Relaxed structures from a DFT study of the step O-H* + MoCl5 → O-MoCl4* + HCl on hydroxylated α-Al2O3(0001), with 15.3 bridging OH per nm²

They can include metastable forms, forms that only their symmetry keeps from distorting, and reference structures, such as a clean host or a free molecule. Many lattices were held, and may come from another functional. Learned potentials proposed many of the starting structures, and made any amorphous part.

A slab (49 Al, 4 Cl, 20 H, 1 Mo and 84 O atoms, net moment 1 μB), relaxed in r2SCAN+rVV10 with the first 35 atoms held:
158
Lattice="12.5758 0 0 -6.2879 10.891 0 0 0 20" pbc="T T F"
Al 0.001 0 4.75
Al 8.085 1.556 4.75
Al 3.594 3.112 4.75
Al -0.897 4.668 4.75
Al 7.187 6.224 4.75
Al 2.696 7.78 4.75
Al -1.796 9.335 4.75
O 11.002 0.59 4.887
O 1.299 1.069 4.887
O 3.871 1.453 4.887
O 6.511 2.146 4.887
O 9.383 2.625 4.887
O -0.621 3.009 4.887
O 2.019 3.702 4.887
O 4.892 4.181 4.887
O 7.464 4.565 4.887
O -2.472 5.258 4.887
O 0.401 5.737 4.887
O 2.972 6.121 4.887
O 5.612 6.814 4.887
O -4.091 7.293 4.887
O -1.519 7.677 4.887
O 1.121 8.369 4.887
O 3.994 8.848 4.887
O 6.565 9.233 4.887
O -3.37 9.925 4.887
O -0.498 10.404 4.887
O 2.074 10.788 4.887
Al 5.39 1.038 5.752
Al 0.899 2.594 5.752
Al 8.984 4.149 5.752
Al 4.492 5.705 5.752
Al 0.001 7.261 5.752
Al -4.49 8.817 5.752
Al 3.594 10.373 5.752
Al 2.694 0.523 6.03
Al 10.78 2.073 6.026
Al 6.287 3.631 6.028
Al 1.8 5.187 6.03
Al -2.695 6.742 6.026
Al 5.39 8.299 6.031
Al 0.901 9.855 6.031
O 4.268 0.069 7.035
O 6.785 0.559 7.025
O 9.597 0.931 7.024
O -0.212 1.623 7.028
O 2.299 2.118 7.027
O 5.107 2.49 7.027
O 7.868 3.176 7.029
O 10.383 3.663 7.014
O 0.62 4.044 7.023
O 3.38 4.736 7.03
O 5.892 5.225 7.024
O 8.7 5.601 7.026
O -1.119 6.295 7.041
O 1.397 6.784 7.024
O 4.21 7.156 7.026
O 6.975 7.848 7.029
O -3.09 8.344 7.033
O -0.291 8.705 7.039
O 2.478 9.402 7.025
O 4.993 9.896 7.024
O -4.767 10.269 7.036
Al -0.001 0.005 7.905
Al 8.085 1.547 7.906
Al 3.597 3.116 7.909
Al -0.889 4.65 7.889
Al 7.181 6.22 7.899
Al 2.698 7.78 7.901
Al -1.799 9.346 7.895
Al 8.966 4.123 8.339
Al 5.39 1.055 8.361
Al 0.907 2.593 8.364
Al 4.492 5.708 8.363
Al 0.006 7.261 8.36
Al -4.5 8.832 8.359
Al 3.594 10.379 8.358
O 8.361 0.123 9.205
O 11.189 0.486 9.208
O 1.118 0.965 9.215
O 3.868 1.688 9.208
O 6.7 2.043 9.215
O 9.199 2.513 9.207
O -0.612 3.233 9.211
O 2.209 3.597 9.218
O 4.717 4.083 9.219
O 7.479 4.805 9.214
O -2.277 5.097 9.164
O 0.216 5.629 9.204
O 2.97 6.349 9.207
O 5.808 6.707 9.203
O 8.323 7.207 9.208
O 1.306 8.26 9.205
O 3.804 8.745 9.203
O 6.559 9.467 9.205
O -0.673 10.296 9.189
O -1.564 7.914 9.255
O -3.191 9.793 9.274
Al -2.675 6.636 9.991
Al 10.783 2.08 10.141
Al 1.807 5.191 10.149
Al 5.376 8.308 10.127
Al 0.923 9.857 10.143
Al 2.691 0.541 10.159
Al 6.306 3.649 10.155
Al 12.552 0.029 10.475
Al 8.065 1.576 10.477
Al 3.583 3.142 10.483
Al -0.897 4.69 10.467
Al 7.177 6.28 10.48
Al 2.674 7.799 10.472
Al -1.759 9.421 10.457
O 4.099 0.035 11.319
O 6.928 0.448 11.332
O 9.611 1.115 11.305
O 5.129 2.679 11.319
O -2.066 3.594 11.334
O 0.621 4.23 11.326
O 8.758 5.96 11.283
O -1.352 6.262 11.271
O 1.531 6.679 11.335
H -0.605 6.882 11.33
O 4.214 7.322 11.302
O 6.737 7.805 11.322
O -0.265 8.881 11.276
O 5.126 9.795 11.345
O -4.773 10.444 11.333
H 4.836 0.668 11.386
O -0.428 1.556 11.367
O 2.446 2.015 11.357
H 0.327 2.168 11.408
O 7.679 3.107 11.37
H 8.466 3.677 11.395
O 3.172 4.665 11.373
O 6.08 5.137 11.363
H 3.912 5.294 11.408
H 7.404 8.501 11.409
O 2.278 9.322 11.362
H 3.037 9.93 11.402
O -2.838 8.504 11.987
H 7.199 0.182 12.215
H 9.797 1.282 12.229
H 2.759 1.74 12.226
H 5.287 2.88 12.242
H -1.751 3.344 12.207
H 0.796 4.443 12.243
H 6.424 4.888 12.225
H 9.059 5.935 12.197
H 1.837 6.445 12.214
H 4.41 7.536 12.215
H -0.115 8.995 12.221
H 5.468 9.536 12.206
H -4.65 10.716 12.251
Mo -2.939 8.569 13.692
Cl -2.62 6.356 14.349
Cl 7.434 8.244 14.329
Cl -3.341 10.805 14.294
Cl -0.766 8.948 14.451

A slab (49 Al, 4 Cl, 20 H, 1 Mo and 84 O atoms, net moment 1 μB), relaxed in rev-vdW-DF2 with the first 35 atoms held:
158
Lattice="12.5758 0 0 -6.2879 10.891 0 0 0 20" pbc="T T F"
Al 0.001 0 4.75
Al 8.085 1.556 4.75
Al 3.594 3.112 4.75
Al -0.897 4.668 4.75
Al 7.187 6.224 4.75
Al 2.696 7.78 4.75
Al -1.796 9.335 4.75
O 11.002 0.59 4.887
O 1.299 1.069 4.887
O 3.871 1.453 4.887
O 6.511 2.146 4.887
O 9.383 2.625 4.887
O -0.621 3.009 4.887
O 2.019 3.702 4.887
O 4.892 4.181 4.887
O 7.464 4.565 4.887
O -2.472 5.258 4.887
O 0.401 5.737 4.887
O 2.972 6.121 4.887
O 5.612 6.814 4.887
O -4.091 7.293 4.887
O -1.519 7.677 4.887
O 1.121 8.369 4.887
O 3.994 8.848 4.887
O 6.565 9.233 4.887
O -3.37 9.925 4.887
O -0.498 10.404 4.887
O 2.074 10.788 4.887
Al 5.39 1.038 5.752
Al 0.899 2.594 5.752
Al 8.984 4.149 5.752
Al 4.492 5.705 5.752
Al 0.001 7.261 5.752
Al -4.49 8.817 5.752
Al 3.594 10.373 5.752
Al 10.78 2.072 6.048
Al -2.695 6.742 6.048
Al 2.694 0.523 6.052
Al 6.287 3.631 6.05
Al 1.8 5.187 6.052
Al 5.39 8.299 6.053
Al 0.901 9.855 6.053
O 6.785 0.557 7.047
O 9.598 0.933 7.046
O -0.215 1.624 7.049
O 2.299 2.116 7.049
O 5.109 2.491 7.049
O 10.383 3.661 7.035
O 0.622 4.045 7.045
O 5.892 5.223 7.046
O 8.701 5.603 7.048
O 1.398 6.782 7.046
O 4.212 7.158 7.048
O 2.475 9.402 7.048
O 4.993 9.894 7.045
O 4.265 0.07 7.058
O 7.866 3.176 7.051
O 3.377 4.736 7.052
O -1.12 6.295 7.063
O 6.973 7.849 7.051
O -3.09 8.341 7.054
O -0.288 8.707 7.059
O -4.766 10.271 7.058
Al -0.002 0.005 7.936
Al 8.085 1.547 7.936
Al 3.596 3.116 7.94
Al -0.889 4.65 7.919
Al 7.182 6.22 7.931
Al 2.698 7.78 7.932
Al -1.798 9.345 7.925
Al 5.39 1.054 8.394
Al 0.906 2.593 8.397
Al 8.966 4.123 8.371
Al 4.492 5.708 8.396
Al 0.006 7.261 8.392
Al -4.501 8.832 8.39
Al 3.593 10.378 8.39
O 8.359 0.122 9.25
O -2.277 5.098 9.207
O 0.219 5.628 9.247
O 5.807 6.71 9.249
O 1.304 8.262 9.25
O 3.805 8.745 9.248
O 6.556 9.466 9.247
O -0.671 10.295 9.233
O 11.187 0.488 9.252
O 1.119 0.964 9.259
O 3.866 1.685 9.252
O 6.699 2.046 9.259
O 9.201 2.513 9.251
O -0.614 3.231 9.256
O 2.208 3.598 9.262
O 4.719 4.083 9.264
O 7.479 4.805 9.258
O 2.969 6.348 9.252
O 8.324 7.209 9.253
O -1.562 7.914 9.294
O -3.193 9.793 9.319
Al -2.674 6.638 10.046
Al 2.691 0.539 10.212
Al 10.783 2.08 10.194
Al 6.307 3.652 10.208
Al 1.807 5.19 10.202
Al 5.376 8.308 10.181
Al 0.922 9.856 10.197
Al 12.55 0.03 10.535
Al 8.062 1.577 10.537
Al 3.582 3.142 10.544
Al -0.898 4.692 10.527
Al 7.176 6.285 10.543
Al 2.673 7.8 10.533
Al -1.762 9.418 10.516
O 8.762 5.945 11.349
O -1.347 6.274 11.338
O -0.266 8.863 11.345
O 4.101 0.037 11.388
O 6.914 0.448 11.402
O 9.613 1.1 11.372
O -0.423 1.563 11.437
O 2.432 2.014 11.425
O 5.133 2.663 11.386
O 7.688 3.117 11.439
O 10.496 3.597 11.403
O 0.622 4.214 11.394
O 3.177 4.671 11.443
O 6.068 5.14 11.434
O 1.519 6.679 11.405
H -0.591 6.904 11.393
O 4.218 7.305 11.369
O 6.746 7.819 11.393
O 2.282 9.329 11.434
O 5.108 9.798 11.411
O -4.77 10.424 11.397
H 4.851 0.674 11.454
H 0.343 2.182 11.477
H 8.489 3.688 11.461
H 3.927 5.309 11.478
H 7.417 8.532 11.461
H 3.051 9.944 11.471
O -2.85 8.5 12.085
H 7.205 0.175 12.288
H 9.796 1.289 12.303
H 2.752 1.736 12.302
H 5.288 2.883 12.316
H -1.752 3.343 12.282
H 0.794 4.449 12.318
H 6.434 4.88 12.296
H 9.058 5.961 12.277
H 1.841 6.439 12.289
H 4.412 7.534 12.29
H -0.126 8.997 12.301
H 5.457 9.535 12.28
H -4.64 10.698 12.325
Mo -2.946 8.556 13.801
Cl -2.604 6.331 14.429
Cl -3.365 10.803 14.374
Cl 7.433 8.213 14.461
Cl -0.768 8.953 14.55

A slab (49 Al, 4 Cl, 20 H, 1 Mo and 84 O atoms, net moment 1 μB), relaxed in PBEsol with the first 35 atoms held:
158
Lattice="12.5758 0 0 -6.2879 10.891 0 0 0 20" pbc="T T F"
Al 0.001 0 4.75
Al 8.085 1.556 4.75
Al 3.594 3.112 4.75
Al -0.897 4.668 4.75
Al 7.187 6.224 4.75
Al 2.696 7.78 4.75
Al -1.796 9.335 4.75
O 11.002 0.59 4.887
O 1.299 1.069 4.887
O 3.871 1.453 4.887
O 6.511 2.146 4.887
O 9.383 2.625 4.887
O -0.621 3.009 4.887
O 2.019 3.702 4.887
O 4.892 4.181 4.887
O 7.464 4.565 4.887
O -2.472 5.258 4.887
O 0.401 5.737 4.887
O 2.972 6.121 4.887
O 5.612 6.814 4.887
O -4.091 7.293 4.887
O -1.519 7.677 4.887
O 1.121 8.369 4.887
O 3.994 8.848 4.887
O 6.565 9.233 4.887
O -3.37 9.925 4.887
O -0.498 10.404 4.887
O 2.074 10.788 4.887
Al 5.39 1.038 5.752
Al 0.899 2.594 5.752
Al 8.984 4.149 5.752
Al 4.492 5.705 5.752
Al 0.001 7.261 5.752
Al -4.49 8.817 5.752
Al 3.594 10.373 5.752
Al 2.694 0.523 6.044
Al 10.78 2.072 6.04
Al 6.287 3.631 6.041
Al 1.8 5.187 6.043
Al -2.695 6.742 6.04
Al 5.39 8.299 6.045
Al 0.901 9.855 6.044
O 4.267 0.071 7.048
O 6.784 0.557 7.037
O 9.598 0.931 7.035
O -0.214 1.625 7.039
O 2.298 2.116 7.039
O 5.109 2.49 7.039
O 7.866 3.177 7.04
O 10.382 3.661 7.025
O 0.623 4.044 7.034
O 3.379 4.737 7.042
O 5.891 5.223 7.037
O 8.702 5.602 7.038
O 1.396 6.782 7.036
O 4.213 7.156 7.038
O 6.974 7.849 7.042
O -3.091 8.342 7.044
O -0.288 8.706 7.05
O 2.476 9.403 7.038
O 4.991 9.894 7.036
O -4.765 10.269 7.048
O -1.12 6.297 7.053
Al -0.002 0.004 7.921
Al 8.085 1.547 7.92
Al 3.597 3.116 7.925
Al -0.889 4.65 7.904
Al 7.183 6.221 7.917
Al 2.697 7.779 7.917
Al -1.799 9.345 7.911
Al 5.39 1.054 8.379
Al 0.907 2.593 8.38
Al 8.967 4.124 8.355
Al 4.492 5.708 8.38
Al 0.004 7.261 8.377
Al -4.5 8.832 8.375
Al 3.592 10.378 8.374
O 8.359 0.123 9.228
O 11.188 0.486 9.231
O 1.117 0.963 9.239
O 3.868 1.688 9.231
O 6.7 2.045 9.239
O 9.199 2.512 9.228
O -0.613 3.234 9.233
O 2.209 3.596 9.241
O 4.718 4.083 9.243
O 7.482 4.809 9.239
O -2.277 5.097 9.189
O 0.217 5.628 9.226
O 2.969 6.349 9.229
O 5.809 6.708 9.23
O 8.322 7.209 9.234
O 1.303 8.259 9.233
O 3.802 8.744 9.226
O 6.557 9.467 9.227
O -0.67 10.294 9.214
O -1.563 7.916 9.277
O -3.19 9.793 9.298
Al -2.675 6.639 10.024
Al 2.69 0.54 10.185
Al 10.783 2.081 10.164
Al 6.309 3.652 10.179
Al 1.806 5.189 10.172
Al 5.373 8.308 10.152
Al 0.924 9.856 10.175
Al 12.547 0.031 10.51
Al 8.062 1.576 10.509
Al 3.582 3.142 10.517
Al -0.899 4.693 10.499
Al 7.177 6.288 10.52
Al 2.671 7.798 10.506
Al -1.76 9.423 10.492
O 9.614 1.098 11.338
O 8.762 5.949 11.326
O -1.349 6.273 11.309
O 4.217 7.299 11.334
O -0.267 8.862 11.323
O 4.101 0.045 11.356
O 6.919 0.445 11.373
H 4.85 0.689 11.409
O -0.427 1.567 11.405
O 2.434 2.012 11.395
H 0.342 2.187 11.432
O 5.135 2.662 11.353
O 7.689 3.116 11.408
O 10.498 3.592 11.371
H 8.498 3.68 11.419
O 0.622 4.212 11.36
O 3.175 4.672 11.412
O 6.075 5.134 11.406
H 3.924 5.316 11.433
O 1.524 6.672 11.378
H -0.595 6.91 11.357
O 6.738 7.822 11.367
H 7.403 8.547 11.422
O 2.284 9.33 11.403
O 5.108 9.794 11.382
H 3.058 9.944 11.424
O -4.772 10.421 11.364
O -2.848 8.512 12.049
H 7.239 0.151 12.243
H -1.718 3.312 12.229
H 6.48 4.845 12.241
H 1.891 6.402 12.236
H 4.419 7.543 12.249
H 5.487 9.51 12.233
H 9.803 1.301 12.265
H 2.771 1.707 12.258
H 5.291 2.902 12.278
H 0.797 4.468 12.277
H 9.068 5.997 12.253
H -0.147 9.006 12.282
H -4.623 10.689 12.295
Mo -2.963 8.585 13.755
Cl -3.405 10.818 14.3
Cl -2.621 6.385 14.393
Cl 7.438 8.241 14.426
Cl -0.818 9.001 14.52
